Relaxed point defects in AlSbZnTe (Pmn21)

Each is one defect in a periodic cell, named by the atoms that it adds and removes. Nearby atoms may have rearranged, and its site needn't be the most stable one. Unless it was free, the lattice is the bulk crystal's, which may come from another functional.

One Te vacancy (Al12Sb12Te11Zn12, charge +2), relaxed in r2SCAN+rVV10:
47
Lattice="0 8.6579 -6.1127 0 8.6579 6.1127 12.994 0 0" pbc="T T T"
Sb 2.163 9.704 -4.614
Sb 10.836 9.699 -4.611
Sb 6.499 9.783 -4.578
Zn 2.641 11.841 -3.331
Zn 10.359 11.839 -3.333
Al 6.495 7.608 -3.081
Al 2.223 7.591 -3.018
Al 10.771 7.585 -3.016
Zn 6.499 11.842 -3.009
Sb 0.001 7.501 -1.579
Te 0.004 3.279 -1.465
Te 4.339 3.28 -1.459
Te 8.66 3.274 -1.459
Sb 4.369 7.531 -1.516
Sb 8.621 7.53 -1.519
Te 4.36 11.946 -1.419
Te 8.639 11.942 -1.422
Al 8.641 1.047 -0.01
Al 0.001 1.078 -0.018
Al 4.358 1.051 -0.012
Zn 0 5.44 0.03
Zn 4.354 5.465 0.044
Zn 8.637 5.462 0.037
Al 4.364 9.686 -0.012
Al 8.633 9.683 -0.012
Zn 8.634 14.162 0.049
Zn 4.36 14.165 0.05
Al 0.002 9.295 0.29
Zn -0.001 14.59 0.357
Sb 2.22 9.805 1.547
Sb 6.498 9.786 1.538
Sb 10.777 9.802 1.548
Te 2.158 5.423 1.573
Te 6.498 5.363 1.593
Te 10.833 5.422 1.571
Te 2.202 14.019 1.606
Te 6.498 14.028 1.596
Te 10.792 14.013 1.607
Al 6.498 7.601 3.023
Al 2.22 7.62 3.091
Al 10.774 7.616 3.091
Zn 6.499 11.845 3.109
Zn 2.17 11.847 3.153
Zn 10.831 11.84 3.155
Sb 0 7.585 4.531
Sb 4.374 7.546 4.588
Sb 8.621 7.544 4.589

One Te vacancy (Al12Sb12Te11Zn12, charge -2), relaxed in r2SCAN+rVV10:
47
Lattice="0 8.6579 -6.1127 0 8.6579 6.1127 12.994 0 0" pbc="T T T"
Sb 6.489 9.79 -4.571
Sb 10.868 9.805 -4.485
Sb 2.06 9.972 -4.387
Al 10.842 7.482 -3.151
Al 2.082 7.629 -3.076
Al 6.505 7.617 -3.02
Zn 6.597 11.863 -2.989
Zn 1.807 12.099 -2.623
Zn 11.507 11.081 -2.161
Sb 4.291 7.596 -1.556
Te 12.965 3.232 -1.459
Te 4.271 3.31 -1.47
Sb 8.698 7.536 -1.522
Sb 12.938 7.481 -1.511
Te 8.809 11.905 -1.478
Te 4.373 11.998 -1.512
Te 8.647 3.302 -1.44
Zn 0.733 13.594 -0.988
Al 12.707 9.874 -0.299
Al 0 1.001 0.044
Zn 4.317 5.535 0.038
Al 8.629 9.721 0.027
Al 4.264 9.795 -0.031
Zn 4.3 14.19 0.021
Al 4.226 1.147 0.12
Al 8.701 1.083 0.061
Zn 12.925 5.445 0.095
Zn 8.762 5.504 0.133
Zn 8.71 14.076 0.081
Sb 1.962 9.921 1.3
Sb 6.43 9.781 1.53
Te 10.945 13.964 1.461
Te 2.098 14.081 1.5
Te 6.503 5.436 1.621
Te 2.169 5.451 1.574
Sb 10.787 9.715 1.566
Te 6.482 14.067 1.578
Te 10.867 5.223 1.745
Al 2.064 7.766 2.918
Zn 2.101 11.891 3.021
Zn 10.794 11.865 3.049
Al 10.836 7.53 3.054
Al 6.464 7.663 3.144
Zn 6.47 11.86 3.106
Sb 0.019 7.496 4.586
Sb 8.673 7.551 4.641
Sb 4.212 7.68 4.583

One Te vacancy (Al12Sb12Te11Zn12, charge +1, atomic moments summing to 0.3 μB), relaxed in r2SCAN+rVV10:
47
Lattice="0 8.6579 -6.1127 0 8.6579 6.1127 12.994 0 0" pbc="T T T"
Sb 2.155 9.691 -4.593
Sb 10.841 9.69 -4.592
Sb 6.497 9.761 -4.568
Zn 2.554 11.816 -3.251
Zn 10.432 11.817 -3.255
Al 2.165 7.562 -3
Al 6.494 7.591 -3.049
Al 10.827 7.563 -2.998
Zn 6.493 11.826 -3.002
Te 0.003 3.282 -1.475
Sb 4.344 7.539 -1.511
Sb 8.644 7.538 -1.513
Sb -0.001 7.559 -1.488
Te 4.333 3.268 -1.446
Te 8.67 3.264 -1.447
Te 4.356 11.932 -1.405
Te 8.635 11.932 -1.407
Al 0.01 9.875 -0.153
Al 4.348 1.04 0.004
Al 8.649 1.037 0.006
Al 0.001 1.085 -0.019
Zn -0.001 5.459 0.034
Zn 8.653 5.466 0.048
Al 4.329 9.682 0.038
Al 8.672 9.681 0.035
Zn 4.337 5.468 0.052
Zn 4.353 14.165 0.056
Zn 8.646 14.166 0.054
Zn 12.992 14.528 0.336
Sb 2.123 9.773 1.486
Sb 6.502 9.763 1.541
Sb 10.882 9.772 1.476
Te 2.148 5.393 1.6
Te 6.495 5.357 1.6
Te 10.843 5.393 1.599
Te 2.2 13.993 1.617
Te 6.501 14.013 1.612
Te 10.796 13.991 1.622
Al 6.498 7.593 3.049
Al 2.189 7.634 3.055
Al 10.809 7.636 3.05
Zn 2.182 11.771 3.123
Zn 6.502 11.807 3.13
Zn 10.821 11.762 3.12
Sb 0 7.577 4.544
Sb 4.343 7.546 4.579
Sb 8.655 7.547 4.577

One Te vacancy (Al12Sb12Te11Zn12, charge -3, atomic moments summing to 0.4 μB), loosely relaxed in r2SCAN+rVV10:
47
Lattice="0 8.6579 -6.1127 0 8.6579 6.1127 12.994 0 0" pbc="T T T"
Sb 6.505 9.794 -4.575
Sb 2.078 9.914 -4.406
Sb 10.906 9.899 -4.401
Al 10.86 7.535 -3.132
Al 2.098 7.561 -3.112
Al 6.502 7.62 -3.023
Zn 6.556 11.856 -2.96
Zn 1.637 11.756 -2.346
Zn 11.594 11.472 -2.072
Sb 4.293 7.576 -1.552
Te 12.989 3.241 -1.454
Te 4.282 3.305 -1.469
Sb 12.971 7.467 -1.515
Sb 8.697 7.56 -1.528
Te 8.773 11.944 -1.481
Te 4.332 11.969 -1.496
Te 8.675 3.296 -1.445
Zn 0.262 13.489 -1.219
Al 12.851 9.932 -0.447
Al 4.289 9.772 -0.013
Al 8.669 9.753 0.016
Zn 4.265 14.166 0.036
Al 12.978 1.002 0.053
Al 4.241 1.121 0.105
Al 8.761 1.096 0.101
Zn 4.276 5.53 0.071
Zn 8.763 5.517 0.112
Zn 12.982 5.451 0.116
Zn 8.699 14.116 0.068
Sb 2.002 9.863 1.331
Sb 6.47 9.775 1.529
Sb 10.885 9.762 1.47
Te 2.042 14.048 1.45
Te 10.914 14.008 1.48
Te 6.508 5.425 1.62
Te 6.475 14.067 1.577
Te 10.864 5.274 1.727
Te 2.171 5.363 1.654
Al 2.079 7.705 2.93
Al 10.852 7.605 3.009
Zn 2.116 11.887 2.989
Zn 10.833 11.862 3.033
Al 6.482 7.655 3.14
Zn 6.484 11.856 3.11
Sb 12.992 7.504 4.58
Sb 4.234 7.647 4.582
Sb 8.699 7.594 4.627

One Sb vacancy (Al12Sb11Te12Zn12, charge +3), relaxed in r2SCAN+rVV10:
47
Lattice="0 8.6579 -6.1127 0 8.6579 6.1127 12.994 0 0" pbc="T T T"
Sb 10.739 9.744 -4.58
Sb 2.252 9.753 -4.577
Sb 6.497 9.755 -4.591
Al 6.497 7.601 -3.059
Al 2.177 7.61 -3.02
Al 10.817 7.606 -3.019
Zn 2.239 11.816 -2.969
Zn 6.497 11.819 -3.043
Zn 10.752 11.805 -2.969
Sb 0 7.552 -1.556
Te 0 3.324 -1.52
Te 4.369 3.314 -1.469
Te 8.628 3.314 -1.468
Sb 4.342 7.546 -1.525
Sb 8.651 7.542 -1.524
Te -0.001 11.92 -1.524
Te 4.371 11.924 -1.468
Te 8.624 11.922 -1.466
Al 4.377 1.107 -0.042
Al 8.613 1.106 -0.045
Zn 4.366 5.488 0.042
Zn 8.629 5.485 0.047
Zn 12.99 5.527 0.021
Al 0.001 9.686 -0.041
Al 4.363 9.709 -0.012
Al 8.63 9.706 -0.011
Zn 4.379 14.069 0.026
Zn 8.615 14.071 0.022
Al -0.001 1.536 0.356
Zn 0 13.57 0.451
Sb 2.147 9.849 1.499
Sb 6.496 9.769 1.546
Sb 10.849 9.847 1.501
Te 2.147 5.328 1.579
Te 10.844 5.323 1.583
Te 6.495 5.365 1.604
Te 6.498 14.038 1.586
Te 2.233 14.051 1.602
Te 10.76 14.051 1.601
Al 2.637 7.609 2.712
Al 10.353 7.608 2.71
Al 6.492 7.592 3.048
Zn 2.242 11.859 3.141
Zn 6.5 11.851 3.069
Zn 10.753 11.861 3.141
Sb 4.349 7.535 4.646
Sb 8.637 7.535 4.641

One Sb vacancy (Al12Sb11Te12Zn12, charge -3), loosely relaxed in r2SCAN+rVV10:
47
Lattice="0 8.6579 -6.1127 0 8.6579 6.1127 12.994 0 0" pbc="T T T"
Sb 1.988 9.689 -4.76
Sb 11.003 9.682 -4.754
Sb 6.5 9.781 -4.518
Al 2.139 7.588 -3.118
Al 10.853 7.579 -3.116
Zn 2.051 11.765 -3.149
Zn 10.955 11.763 -3.147
Al 6.495 7.593 -2.992
Zn 6.507 11.808 -2.88
Sb 4.286 7.539 -1.509
Sb 8.704 7.536 -1.509
Sb 0 7.553 -1.505
Te 4.285 3.257 -1.446
Te 8.698 3.26 -1.439
Te 12.99 3.317 -1.431
Te 4.249 11.875 -1.44
Te 8.759 11.877 -1.43
Te 0.009 11.977 -1.437
Zn 0 14.851 -1.435
Al 4.311 1.025 0.074
Al 8.685 1.023 0.074
Zn 0 5.498 0.137
Zn 4.251 5.453 0.092
Zn 8.734 5.456 0.102
Al -0.001 9.723 0.054
Al 4.256 9.671 0.1
Al 8.744 9.665 0.101
Zn 4.285 14.123 0.092
Zn 8.7 14.125 0.102
Sb 6.5 9.766 1.547
Te 2.048 14.083 1.471
Te 10.939 14.072 1.476
Te 6.492 5.346 1.625
Te 6.489 14.01 1.631
Te 2.156 5.483 1.716
Te 10.837 5.477 1.715
Sb 2.105 9.668 1.7
Sb 10.893 9.661 1.709
Zn 2.086 11.93 3.02
Zn 10.893 11.925 3.029
Al 6.495 7.595 3.086
Zn 6.494 11.821 3.174
Al 1.829 7.704 3.67
Al 11.166 7.699 3.679
Sb 4.349 7.543 4.62
Sb 8.641 7.542 4.621
Al 0.002 9.277 5.388

One Sb vacancy (Al12Sb11Te12Zn12, charge +1), relaxed in r2SCAN+rVV10:
47
Lattice="0 8.6579 -6.1127 0 8.6579 6.1127 12.994 0 0" pbc="T T T"
Sb 2.036 9.706 -4.763
Sb 10.945 9.71 -4.754
Sb 6.493 9.779 -4.56
Zn 2.139 11.803 -3.166
Zn 10.846 11.804 -3.156
Al 6.494 7.599 -3.054
Al 2.14 7.67 -3.068
Al 10.852 7.665 -3.068
Zn 6.496 11.834 -2.987
Te 0.004 3.255 -1.464
Sb -0.001 7.505 -1.524
Sb 4.311 7.561 -1.536
Sb 8.681 7.556 -1.539
Te 4.275 11.886 -1.517
Te 8.714 11.884 -1.508
Te 12.992 11.869 -1.542
Te 4.324 3.322 -1.421
Te 8.678 3.322 -1.418
Al 12.983 0.722 -0.473
Al 4.333 1.072 0.03
Al 8.653 1.072 0.032
Al 4.324 9.698 0.027
Al 8.661 9.692 0.027
Al 12.99 9.674 -0.006
Zn 4.359 14.1 -0.047
Zn 8.636 14.106 -0.048
Zn 4.297 5.536 0.101
Zn 8.703 5.535 0.101
Zn 12.987 5.452 0.09
Zn 0.002 13.561 0.407
Sb 6.495 9.818 1.548
Te 6.499 5.388 1.609
Sb 2.128 9.829 1.556
Sb 10.86 9.814 1.56
Te 6.496 14.035 1.554
Te 2.229 14.077 1.581
Te 10.767 14.072 1.58
Te 2.1 5.505 1.706
Te 10.887 5.509 1.717
Al 6.501 7.628 3.032
Zn 2.174 11.895 3.133
Zn 6.501 11.887 3.138
Zn 10.826 11.888 3.13
Al 2.028 7.765 3.212
Al 10.986 7.768 3.231
Sb 4.308 7.581 4.599
Sb 8.693 7.587 4.596

One Sb vacancy (Al12Sb11Te12Zn12, charge -1), relaxed in r2SCAN+rVV10:
47
Lattice="0 8.6579 -6.1127 0 8.6579 6.1127 12.994 0 0" pbc="T T T"
Sb 1.878 9.551 -4.886
Sb 6.384 9.782 -4.551
Sb 10.787 9.827 -4.581
Zn 1.995 11.614 -3.222
Al 2.095 7.545 -3.133
Al 10.802 7.614 -3.092
Al 6.473 7.598 -3.024
Zn 10.866 11.943 -3.036
Zn 6.435 11.797 -2.905
Te 4.3 3.231 -1.485
Sb 4.264 7.534 -1.547
Sb 8.666 7.555 -1.502
Sb 12.96 7.553 -1.526
Te 4.176 11.801 -1.454
Te 0.031 11.95 -1.456
Te 12.914 3.301 -1.438
Te 8.717 3.36 -1.41
Te 8.67 11.953 -1.435
Zn 0.87 14.56 -0.93
Al 12.581 0.768 -0.455
Al 4.236 0.975 -0.015
Zn 4.365 5.441 0.012
Al 8.675 9.717 0.039
Al 8.579 1.118 0.069
Zn 12.952 5.511 0.125
Al 4.229 9.616 0.125
Al 0.002 9.704 0.059
Zn 4.359 14.046 0.064
Zn 8.724 14.189 0.098
Zn 8.787 5.556 0.187
Te 11 14.184 1.415
Sb 6.485 9.781 1.544
Te 2.116 13.975 1.502
Te 2.205 5.27 1.553
Te 6.524 5.341 1.623
Sb 10.834 9.844 1.601
Te 6.526 14.013 1.616
Sb 2.058 9.525 1.758
Te 10.949 5.677 1.886
Al 6.574 7.599 3.046
Zn 10.853 12.056 2.982
Zn 2.066 11.768 3.098
Zn 6.537 11.84 3.164
Al 2.059 7.252 3.356
Al 11.146 8.075 3.611
Sb 4.43 7.458 4.588
Sb 8.696 7.626 4.641

One Sb vacancy (Al12Sb11Te12Zn12, charge +2, atomic moments summing to 0.3 μB), relaxed in r2SCAN+rVV10:
47
Lattice="0 8.6579 -6.1127 0 8.6579 6.1127 12.994 0 0" pbc="T T T"
Sb 2.167 9.757 -4.631
Sb 6.494 9.771 -4.581
Sb 10.814 9.752 -4.625
Al 6.495 7.605 -3.061
Al 2.167 7.642 -3.039
Al 10.823 7.635 -3.038
Zn 2.202 11.823 -3.028
Zn 6.498 11.832 -3.021
Zn 10.784 11.822 -3.029
Te 0.005 3.315 -1.491
Te 4.348 3.303 -1.456
Te 8.653 3.301 -1.456
Sb 8.658 7.545 -1.529
Sb 12.993 7.547 -1.547
Sb 4.332 7.55 -1.529
Te 4.337 11.914 -1.478
Te 8.656 11.912 -1.473
Te 12.99 11.921 -1.528
Al 4.352 1.086 -0.006
Al 8.634 1.083 -0.008
Al 12.985 1.142 0
Zn 12.989 5.508 0.043
Al 4.346 9.701 0.005
Al 8.647 9.696 0.006
Al 12.992 9.697 -0.033
Zn 4.371 14.086 0.013
Zn 8.623 14.09 0.012
Zn 4.345 5.497 0.052
Zn 8.649 5.494 0.053
Zn 0 13.615 0.417
Sb 2.138 9.843 1.515
Sb 6.497 9.782 1.542
Sb 10.854 9.836 1.52
Te 2.139 5.384 1.607
Te 6.496 5.374 1.599
Te 10.848 5.385 1.61
Te 6.496 14.032 1.585
Te 2.227 14.069 1.599
Te 10.767 14.065 1.597
Al 2.382 7.649 2.911
Al 10.631 7.648 2.928
Al 6.498 7.604 3.035
Zn 2.208 11.87 3.132
Zn 6.501 11.85 3.099
Zn 10.796 11.869 3.131
Sb 4.347 7.548 4.629
Sb 8.649 7.547 4.626

One Sb vacancy (Al12Sb11Te12Zn12, charge -2, atomic moments summing to 0.4 μB), loosely relaxed in r2SCAN+rVV10:
47
Lattice="0 8.6579 -6.1127 0 8.6579 6.1127 12.994 0 0" pbc="T T T"
Sb 1.922 9.604 -4.798
Sb 10.823 9.771 -4.585
Sb 6.414 9.774 -4.533
Al 2.115 7.529 -3.119
Al 10.815 7.576 -3.071
Zn 2.012 11.668 -3.145
Al 6.483 7.59 -3.006
Zn 10.91 11.873 -3.046
Zn 6.49 11.795 -2.889
Te 4.305 3.224 -1.482
Sb 4.28 7.538 -1.529
Sb 8.672 7.535 -1.487
Sb 12.979 7.574 -1.507
Te 4.227 11.843 -1.454
Zn 0.238 15.054 -1.494
Te 8.706 3.287 -1.423
Te 12.945 3.312 -1.428
Te 8.718 11.902 -1.395
Te 0.022 12.061 -1.426
Al 12.685 0.775 -0.429
Al 4.246 0.994 0.019
Zn 4.371 5.43 0.012
Al 0.007 9.759 0.034
Al 8.607 1.06 0.083
Zn 8.764 5.479 0.136
Zn 12.949 5.513 0.118
Al 4.269 9.652 0.097
Al 8.741 9.665 0.107
Zn 4.272 14.073 0.105
Zn 8.693 14.142 0.137
Te 2.023 14.03 1.469
Te 10.948 14.117 1.477
Te 2.223 5.3 1.553
Te 6.527 5.337 1.633
Sb 6.508 9.752 1.552
Te 6.478 13.999 1.637
Sb 2.106 9.635 1.693
Sb 10.91 9.709 1.7
Te 10.877 5.552 1.783
Zn 10.86 11.968 3.011
Al 6.582 7.586 3.084
Zn 2.08 11.881 3.056
Zn 6.526 11.81 3.164
Al 2.135 7.384 3.267
Al 11.23 7.843 3.728
Sb 4.428 7.477 4.612
Sb 8.71 7.565 4.659

One Sb vacancy (Al12Sb11Te12Zn12, charge -4, atomic moments summing to 0.4 μB), relaxed in r2SCAN+rVV10:
47
Lattice="0 8.6579 -6.1127 0 8.6579 6.1127 12.994 0 0" pbc="T T T"
Sb 1.998 9.691 -4.73
Sb 10.993 9.699 -4.726
Sb 6.497 9.77 -4.555
Al 2.144 7.587 -3.105
Al 10.852 7.591 -3.106
Zn 2.054 11.774 -3.142
Zn 10.957 11.784 -3.137
Al 6.497 7.599 -3.004
Zn 6.5 11.828 -2.94
Sb 0 7.543 -1.5
Sb 4.298 7.541 -1.505
Sb 8.697 7.541 -1.506
Te 4.268 11.898 -1.46
Te 8.735 11.901 -1.459
Te 12.991 3.233 -1.408
Te 4.297 3.251 -1.438
Te 8.696 3.255 -1.435
Te 0.011 12.013 -1.435
Zn 12.968 14.955 -0.988
Al 4.289 0.988 0.049
Al 0.004 9.759 0.009
Al 8.704 0.992 0.053
Zn 0 5.439 0.089
Zn 4.242 5.456 0.101
Zn 8.747 5.459 0.106
Al 4.259 9.694 0.086
Al 8.738 9.694 0.083
Zn 4.273 14.169 0.06
Zn 8.719 14.171 0.061
Sb 6.5 9.753 1.549
Te 2.073 14.059 1.513
Te 10.927 14.061 1.508
Te 6.494 5.381 1.617
Te 6.496 14.026 1.605
Te 2.132 5.469 1.701
Te 10.862 5.478 1.701
Sb 2.106 9.669 1.655
Sb 10.892 9.678 1.651
Zn 2.081 11.889 3.045
Zn 10.907 11.893 3.047
Al 6.493 7.605 3.157
Zn 6.496 11.821 3.158
Al 1.571 7.691 3.611
Al 11.405 7.703 3.605
Sb 4.223 7.549 4.537
Sb 8.761 7.555 4.541
Al 12.989 9.1 5.473

One Zn vacancy (Al12Sb12Te12Zn11, charge -2), relaxed in r2SCAN+rVV10:
47
Lattice="0 8.6579 -6.1127 0 8.6579 6.1127 12.994 0 0" pbc="T T T"
Sb 2.136 9.779 -4.584
Sb 6.496 9.776 -4.583
Sb 10.856 9.782 -4.585
Zn 2.165 11.912 -3.068
Zn 10.827 11.92 -3.078
Al 2.057 7.635 -3.01
Al 6.493 7.618 -3.022
Al 10.929 7.638 -3.012
Zn 6.497 11.855 -3.01
Te 4.309 3.289 -1.466
Te 8.684 3.292 -1.463
Sb 4.299 7.549 -1.533
Sb 8.688 7.552 -1.535
Te 4.326 11.939 -1.459
Te 8.67 11.942 -1.462
Te 12.991 11.924 -1.474
Te 0.002 3.403 -1.378
Sb 12.988 7.333 -1.396
Al 0 1.119 -0.075
Al 12.991 9.624 -0.089
Al 4.308 1.069 0.016
Al 8.684 1.069 0.016
Al 4.309 9.707 0.016
Al 8.68 9.71 0.014
Zn 12.99 14.132 0.033
Zn 4.253 5.496 0.108
Zn 8.731 5.501 0.109
Zn 4.308 14.148 0.055
Zn 8.683 14.148 0.056
Te 2.059 5.385 1.526
Te 10.93 5.394 1.52
Sb 2.132 9.754 1.523
Sb 6.495 9.768 1.532
Sb 10.856 9.757 1.523
Te 6.493 5.391 1.58
Te 2.155 14.039 1.609
Te 6.495 14.043 1.599
Te 10.834 14.039 1.612
Al 2.159 7.539 3.018
Al 10.83 7.543 3.019
Al 6.495 7.601 3.08
Zn 2.056 11.8 3.123
Zn 6.497 11.832 3.125
Zn 10.936 11.801 3.131
Sb 4.313 7.562 4.587
Sb 8.676 7.562 4.588
Sb 12.992 7.555 4.577

One Zn vacancy (Al12Sb12Te12Zn11, charge -1, atomic moments summing to 0.5 μB), relaxed in r2SCAN+rVV10:
47
Lattice="0 8.6579 -6.1127 0 8.6579 6.1127 12.994 0 0" pbc="T T T"
Sb 2.129 9.77 -4.561
Sb 6.496 9.771 -4.576
Sb 10.863 9.775 -4.562
Al 2.208 7.561 -3.057
Al 10.779 7.566 -3.059
Zn 2.158 11.936 -3.096
Zn 10.835 11.942 -3.097
Al 6.493 7.605 -3.042
Zn 6.496 11.85 -3.01
Sb 12.988 7.587 -1.575
Sb 4.345 7.532 -1.495
Sb 8.641 7.531 -1.497
Te -0.001 11.931 -1.485
Te 4.315 11.945 -1.483
Te 8.678 11.948 -1.483
Te 4.309 3.275 -1.444
Te 8.681 3.276 -1.444
Te 12.992 3.412 -1.367
Al 0 1.109 -0.065
Al 4.314 1.048 0.025
Al 8.678 1.049 0.025
Al -0.001 9.722 0.033
Al 4.314 9.727 0.006
Al 8.678 9.728 0.002
Zn 12.99 14.148 0.024
Zn 4.271 5.464 0.125
Zn 8.717 5.464 0.126
Zn 4.332 14.13 0.051
Zn 8.655 14.133 0.053
Te 2.033 5.419 1.476
Te 10.956 5.425 1.474
Sb 6.497 9.772 1.525
Te 6.494 5.385 1.597
Sb 2.168 9.759 1.557
Sb 10.823 9.761 1.556
Te 2.162 13.998 1.589
Te 6.493 14.017 1.616
Te 10.826 14.002 1.59
Al 2.169 7.531 3.028
Al 10.822 7.535 3.029
Al 6.495 7.606 3.078
Zn 6.496 11.809 3.146
Zn 2.067 11.804 3.158
Zn 10.924 11.805 3.159
Sb 4.318 7.547 4.594
Sb 8.671 7.549 4.594
Sb 12.993 7.562 4.569

One Al vacancy (Al11Sb12Te12Zn12, charge -3), loosely relaxed in r2SCAN+rVV10:
47
Lattice="0 8.6579 -6.1127 0 8.6579 6.1127 12.994 0 0" pbc="T T T"
Sb 1.911 9.746 -4.745
Sb 11.089 9.753 -4.747
Sb 6.5 9.761 -4.601
Al 2.161 7.713 -3.104
Al 10.838 7.716 -3.109
Zn 2.17 11.699 -3.083
Zn 10.828 11.708 -3.09
Al 6.498 7.624 -3.026
Zn 6.501 11.811 -3.005
Te 8.69 3.254 -1.453
Sb 0 7.563 -1.531
Sb 4.312 7.552 -1.525
Sb 8.685 7.554 -1.527
Te 4.326 11.929 -1.456
Te 8.674 11.932 -1.458
Te 0.002 11.95 -1.466
Te 12.991 3.156 -1.395
Te 4.305 3.251 -1.449
Zn -0.001 5.401 -0.085
Zn 0.003 14.246 -0.086
Zn 4.295 5.465 0.045
Zn 8.695 5.466 0.043
Al 0.002 9.728 -0.001
Al 4.313 9.708 0.027
Al 8.683 9.71 0.025
Zn 8.693 14.157 0.05
Al 4.223 1.038 0.119
Al 8.776 1.043 0.119
Zn 4.305 14.156 0.051
Sb 6.498 9.77 1.543
Te 2.141 5.359 1.587
Te 6.496 5.385 1.597
Te 10.849 5.364 1.586
Sb 2.158 9.767 1.561
Sb 10.839 9.767 1.557
Te 6.499 14.035 1.609
Te 2.148 14.062 1.593
Te 10.848 14.062 1.593
Al 2.052 7.569 3.105
Al 6.498 7.609 3.107
Al 10.945 7.572 3.106
Zn 2.046 11.877 3.126
Zn 10.942 11.874 3.124
Zn 6.496 11.827 3.157
Sb 4.302 7.573 4.587
Sb 8.694 7.576 4.587
Sb 0.002 7.812 4.724

One Al vacancy (Al11Sb12Te12Zn12, charge -2, atomic moments summing to 0.5 μB), relaxed in r2SCAN+rVV10:
47
Lattice="0 8.6579 -6.1127 0 8.6579 6.1127 12.994 0 0" pbc="T T T"
Sb 2.007 9.697 -4.77
Sb 11.033 9.729 -4.767
Sb 6.493 9.763 -4.584
Al 2.131 7.641 -3.112
Al 10.817 7.695 -3.118
Zn 10.82 11.71 -3.114
Zn 2.096 11.755 -3.133
Al 6.491 7.609 -3.034
Zn 6.495 11.825 -3.009
Te 4.32 3.275 -1.459
Sb 4.297 7.562 -1.54
Sb 8.676 7.551 -1.525
Sb 12.973 7.571 -1.546
Te 4.282 11.906 -1.508
Te 8.673 11.931 -1.469
Te 12.977 11.94 -1.487
Te 8.694 3.271 -1.44
Te 0.015 3.18 -1.346
Zn 12.977 5.437 -0.061
Al 4.294 1.039 0.036
Al 0.005 9.724 -0.003
Al 4.31 9.713 0.02
Al 8.682 9.712 0.019
Zn 4.302 14.119 0.034
Zn 0.002 14.187 -0.031
Al 8.732 1.054 0.091
Zn 4.293 5.481 0.052
Zn 8.717 5.483 0.064
Zn 8.697 14.147 0.055
Sb 6.498 9.785 1.537
Te 2.125 5.408 1.598
Te 6.502 5.382 1.583
Te 10.868 5.413 1.64
Sb 2.155 9.778 1.558
Sb 10.846 9.784 1.557
Te 2.155 14.016 1.592
Te 6.493 14.03 1.589
Te 10.847 14.036 1.611
Al 2.101 7.616 3.129
Al 6.512 7.606 3.072
Zn 6.511 11.846 3.147
Al 10.925 7.644 3.158
Zn 2.051 11.857 3.157
Zn 10.951 11.857 3.162
Sb 4.34 7.545 4.581
Sb 8.677 7.575 4.6
Sb 0.05 7.768 4.794

One interstitial Te atom (Al12Sb12Te13Zn12, charge -2), loosely relaxed in r2SCAN+rVV10:
49
Lattice="0 8.6579 -6.1127 0 8.6579 6.1127 12.994 0 0" pbc="T T T"
Sb 6.519 9.822 -4.668
Sb 2.308 9.816 -4.52
Sb 10.846 9.38 -4.323
Al 2.18 7.555 -3.166
Al 6.535 7.656 -3.151
Zn 6.41 11.807 -3.006
Al 10.889 7.259 -2.901
Zn 2.215 11.847 -2.946
Zn 10.701 11.503 -2.827
Te 8.302 3.254 -1.87
Sb 4.356 7.495 -1.656
Te 4.279 3.221 -1.588
Te 12.893 3.201 -1.454
Sb 0.122 7.505 -1.545
Sb 8.636 7.524 -1.537
Te 12.96 11.933 -1.48
Te 4.311 11.901 -1.357
Te 8.543 11.928 -1.378
Zn 8.377 5.387 -0.163
Al 4.346 1.005 -0.098
Zn 0.387 5.404 -0.114
Zn 4.573 5.422 -0.107
Al 4.196 9.578 -0.043
Al 8.595 9.675 0.022
Al 12.945 9.7 -0.036
Zn 4.229 14.236 -0.022
Zn 12.939 14.186 0.021
Zn 8.636 14.252 -0.013
Al 8.84 1.51 0.17
Al 0.002 1.219 0.361
Te 10.057 3.867 0.987
Sb 6.363 9.593 1.418
Te 2.532 5.216 1.475
Sb 2.06 9.625 1.524
Sb 10.778 9.755 1.498
Te 6.408 14.104 1.465
Te 2.098 13.936 1.574
Te 10.785 13.9 1.552
Te 6.495 5.397 1.676
Te 12.277 6.035 2.129
Zn 6.219 11.778 2.724
Al 1.64 7.362 2.9
Zn 2.033 11.696 3.095
Zn 10.672 11.777 3.087
Al 6.405 7.61 3.176
Al 10.832 7.82 3.287
Sb 4.057 7.549 4.436
Sb 8.599 7.786 4.707
Sb 12.97 7.819 4.924

One interstitial Te atom (Al12Sb12Te13Zn12, charge -1, atomic moments summing to 0.5 μB), loosely relaxed in r2SCAN+rVV10:
49
Lattice="0 8.6579 -6.1127 0 8.6579 6.1127 12.994 0 0" pbc="T T T"
Sb 6.504 9.807 -4.64
Sb 10.851 9.425 -4.467
Sb 2.264 9.826 -4.531
Al 2.155 7.574 -3.155
Al 6.487 7.635 -3.131
Al 10.84 7.321 -2.983
Zn 6.43 11.814 -3.012
Zn 10.678 11.463 -2.856
Zn 2.168 11.853 -2.945
Te 8.373 3.206 -1.775
Te 4.272 3.251 -1.551
Sb 0.053 7.546 -1.579
Sb 4.314 7.502 -1.628
Sb 8.619 7.539 -1.564
Te 12.93 3.258 -1.453
Te 12.94 11.887 -1.465
Te 4.308 11.917 -1.4
Te 8.547 11.915 -1.394
Al 4.339 1.059 -0.051
Zn 4.477 5.448 -0.052
Zn 8.373 5.437 -0.141
Zn 0.324 5.507 -0.075
Al 4.223 9.618 -0.058
Al 8.589 9.673 0.016
Al 12.947 9.678 -0.001
Zn 12.942 14.149 -0.015
Zn 4.258 14.17 0.031
Zn 8.632 14.182 0.024
Al 8.745 1.259 0.056
Al 0.037 1.172 0.214
Te 10.125 4.001 0.982
Sb 6.374 9.622 1.434
Sb 2.101 9.684 1.517
Sb 10.767 9.784 1.497
Te 10.796 13.9 1.547
Te 6.433 14.059 1.52
Te 2.433 5.301 1.552
Te 6.462 5.379 1.644
Te 2.093 13.962 1.563
Te 12.034 5.869 2.167
Zn 6.264 11.757 2.828
Al 2.007 7.506 3.028
Al 6.437 7.591 3.114
Zn 2.055 11.745 3.092
Zn 10.72 11.791 3.113
Al 10.806 7.831 3.235
Sb 4.219 7.548 4.552
Sb 8.596 7.655 4.659
Sb 0.011 7.732 4.777
